Relaxed structures: In0.3125Ga0.6875As/In0.625Al0.375P on In0.25Ga0.75As(001)

Each layer is strained to the substrate's lattice, and an alloy is one quasirandom cell.

A superlattice of the two layers (Al7As24Ga15In26P24), relaxed in r2SCAN:
96
Lattice="8.1459 0 0 0 8.1459 0 0 0 34.4905" pbc="T T T"
In 0.041 4.084 0.849
In 0.048 8.128 0.794
In 4.03 8.136 0.849
Ga 4.03 4.094 0.863
As 6.019 4.16 2.271
As 6.127 8.057 2.338
As 2.123 4.069 2.414
As 2.023 0.007 2.483
Ga 6.098 6.093 3.745
Ga 2.052 2.051 3.835
In 6.101 2.052 3.782
Ga 2.048 6.097 3.811
As 4.101 6.11 5.171
As 8.118 6.094 5.154
As 0.08 2.045 5.275
As 3.998 2.034 5.293
Ga 4.081 4.107 6.593
Ga 8.139 4.105 6.592
Ga 4.08 8.108 6.596
Ga 8.139 8.108 6.595
As 2.036 4.172 7.922
As 2.048 8.042 7.942
As 6.095 0 8.007
As 6.11 4.073 7.987
In 2.052 2.045 9.403
Ga 6.093 2.05 9.399
Ga 2.05 6.094 9.382
Ga 6.097 6.096 9.386
As 0.012 6.119 10.716
As 8.045 2.019 10.837
As 4.061 6.025 10.783
As 4.171 2.13 10.905
In 0.005 4.111 12.342
Ga 4.079 4.119 12.324
In 4.076 8.11 12.337
In 0.005 8.099 12.391
As 2.141 4.077 13.837
As 6.012 4.191 13.798
As 6.087 8.029 13.939
As 2.068 0.004 13.973
Ga 2.087 2.078 15.291
In 6.071 2.078 15.305
Ga 2.08 6.075 15.286
Ga 6.065 6.066 15.341
As 0.015 6.078 16.617
As 0.11 2.058 16.694
As 4.054 6.011 16.75
As 3.972 2.133 16.826
In 0.036 8.121 18.23
In 0.034 4.092 18.276
Al 4.04 4.09 18.263
In 4.042 8.125 18.271
P 5.997 4.076 19.587
P 2.154 4.096 19.68
P 6.123 8.145 19.696
P 2.028 8.13 19.786
In 6.075 2.071 21.136
In 6.074 6.076 21.14
In 2.076 2.072 21.207
In 2.076 6.079 21.247
P 8.118 2.15 22.616
P 8.109 5.998 22.631
P 4.108 2.036 22.733
P 4.117 6.111 22.748
Al 4.116 0.004 23.996
In 8.09 0.004 23.987
Al 4.115 4.071 23.989
Al 8.101 4.071 23.98
P 2.034 4.073 25.15
P 2.14 0.001 25.262
P 6.109 4.072 25.341
P 5.99 0.002 25.454
In 2.072 2.073 26.688
Al 6.08 2.068 26.685
In 2.072 6.074 26.688
Al 6.079 6.079 26.687
P 8.042 2.024 27.997
P 8.043 6.122 28.002
P 4.185 2.153 28.105
P 4.183 5.995 28.11
In 4.118 0.004 29.471
In 8.095 0.003 29.52
Al 4.118 4.071 29.493
In 8.097 4.07 29.473
P 2.134 4.062 30.788
P 2.057 0.012 30.923
P 6.005 4.072 30.91
P 6.08 0.003 31.044
In 2.078 6.064 32.336
In 2.081 2.084 32.379
In 6.064 2.083 32.466
In 6.062 6.065 32.461
P 0.027 2.059 33.846
P 0.042 6.083 33.812
P 4.043 2.148 33.992
P 4.019 6.004 33.957
